Crystal record: Hf4ZrTiN2 (Cmmm)

Hf4ZrTiN2 was built from Hf2ZrN (Cmmm; itself a constructed crystal) by making a 1 + 1 superlattice of Zr and Ti (001) planes (on the ordered crystal's own axes).

Structure relaxed by r2SCAN in our DFT code. Relaxed separately: the hybrid HSE06 (our DFT code), PBEsol (VASP) and the machine-learned potential PET-OMAD-S.

Computing times, on virtual CPUs of a shared Intel Xeon server
Method | k-points | One run
r2SCAN (our DFT code) | 8×8×6 | 3.5 min on 1 CPU
r2SCAN (VASP) | 8×8×6 | not given
PBEsol (VASP) | 8×8×6 | not given
OFR2 (VASP) | 8×8×6 | not given
r2SCAN+SOC (our DFT code) | 8×8×6 | 4.1 min on 2 CPUs
HISS (our DFT code) | 8×8×6 | 2 min on 8 CPUs
HSE06 (our DFT code) | 8×8×6 | 1.8 min on 8 CPUs
PET-OMAD-S | n/a | under 1 s on 1 CPU
PBEsol+DMFT (w2dynamics) | 8×8×6 | not given
One run is the wall time to compute the 8-atom cell from scratch, at fixed geometry with those k-points, plus any analysis of its bands, orbitals and charges, which differs between methods. DMFT's k-points and times are for primitive cells, which can have fewer atoms, and one run covers its bands and all the iterations of its loop.

HSE06 tends to make a metal's bands too wide and its moments too large, so a GGA is often nearer to measurement. The density of states is a broadened average over interpolated bands, and can be 20% or more from the value at the Fermi level itself.

Property | r2SCAN | HSE06 | PBEsol | PET-OMAD-S
Formation energy (eV/atom) | −0.966 | −0.906 | −0.988 | −0.946
Volume per atom (Å³) | 17.05 | 17.10 | 16.62 | 16.63
Bulk modulus (GPa) | n/a | n/a | n/a | 132
Density of states within 0.4 eV of E_F (states/eV per atom) | 0.56 | 0.41 | 0.60 | n/a

It has no band gap in r2SCAN, and the states at the Fermi level are mainly Hf d and Ti d. It has none in HISS or HSE06 either. Dynamical mean-field theory (PBEsol+DMFT in w2dynamics; U = 4.6 eV and J = 0.57 eV on Ti d; a static U of 6 eV on N p) describes the paramagnet at 600 K. Such results depend on U and J, and some true Mott insulators stay metals. The paramagnet is a Fermi liquid. It has a mass enhancement of 1.1 and no large unscreened d moment.

At 0 K, HSE06 finds no imaginary vibration at the zone centre.

The crystal is orthorhombic (Cmmm). Its primitive cell in extended XYZ format, in Å:
8
Lattice="4.7561 0 0 -2.3781 4.5405 0 0 0 6.3179" pbc="T T T"
N 0 0 1.579
N 0 0 4.738
Ti 2.378 0 1.579
Zr 2.378 0 4.738
Hf 0 1.467 0.017
Hf 0 1.467 3.142
Hf 2.378 3.074 0.017
Hf 2.378 3.074 3.142